Relaxed crystal structures

TaW4SiB2 (I4/mcm), relaxed in r2SCAN:
{"group": "I4/mcm", "cell": {"a": 6.1, "c": 11.038}, "sites": [["Ta", "4c", 0, 0, 0], ["W", "16l", 0.1606, 0.6606, 0.1412], ["Si", "4a", 0, 0, 0.25], ["B", "8h", 0.3762, 0.8762, 0]]}

NiBe5B2 (I4/mcm), relaxed in r2SCAN:
{"group": "I4/mcm", "cell": {"a": 5.365, "c": 9.166}, "sites": [["Be", "4c", 0, 0, 0], ["Be", "16l", 0.1942, 0.6942, 0.1297], ["Ni", "4a", 0, 0, 0.25], ["B", "8h", 0.3958, 0.8958, 0]]}

Mg5NiB2 (I4/mcm), no spin, relaxed in r2SCAN:
{"group": "I4/mcm", "cell": {"a": 6.314, "c": 12.131}, "sites": [["Mg", "4c", 0, 0, 0], ["Mg", "16l", 0.1838, 0.6838, 0.1397], ["Ni", "4a", 0, 0, 0.25], ["B", "8h", 0.4108, 0.9108, 0]]}

Ni5SiB2 (I4/mcm), relaxed in r2SCAN:
{"group": "I4/mcm", "cell": {"a": 5.463, "c": 9.982}, "sites": [["Ni", "4c", 0, 0, 0], ["Ni", "16l", 0.1707, 0.6707, 0.1376], ["Si", "4a", 0, 0, 0.25], ["B", "8h", 0.3779, 0.8779, 0]]}

Tc5SiB2 (I4/mcm), relaxed in PBEsol:
{"group": "I4/mcm", "cell": {"a": 6.02, "c": 10.301}, "sites": [["Tc", "4c", 0, 0, 0], ["Tc", "16l", 0.1513, 0.6513, 0.1382], ["Si", "4a", 0, 0, 0.25], ["B", "8h", 0.36, 0.86, 0]]}

W5SiB2 (I4/mcm), relaxed in PBEsol:
{"group": "I4/mcm", "cell": {"a": 6.04, "c": 10.962}, "sites": [["W", "4c", 0, 0, 0], ["W", "16l", 0.1609, 0.6609, 0.1407], ["Si", "4a", 0, 0, 0.25], ["B", "8h", 0.3725, 0.8725, 0]]}

W4TcSiB2 (I4/mcm), relaxed in r2SCAN:
{"group": "I4/mcm", "cell": {"a": 6.018, "c": 10.952}, "sites": [["Tc", "4c", 0, 0, 0], ["W", "16l", 0.1606, 0.6606, 0.141], ["Si", "4a", 0, 0, 0.25], ["B", "8h", 0.3724, 0.8724, 0]]}

W4CrSiB2 (I4/mcm), relaxed in r2SCAN:
{"group": "I4/mcm", "cell": {"a": 5.951, "c": 10.929}, "sites": [["Cr", "4c", 0, 0, 0], ["W", "16l", 0.1649, 0.6649, 0.1384], ["Si", "4a", 0, 0, 0.25], ["B", "8h", 0.3731, 0.8731, 0]]}

W4CrSiB2 (I4/mcm), relaxed in PBEsol:
{"group": "I4/mcm", "cell": {"a": 5.918, "c": 10.879}, "sites": [["Cr", "4c", 0, 0, 0], ["W", "16l", 0.165, 0.665, 0.1383], ["Si", "4a", 0, 0, 0.25], ["B", "8h", 0.3712, 0.8712, 0]]}
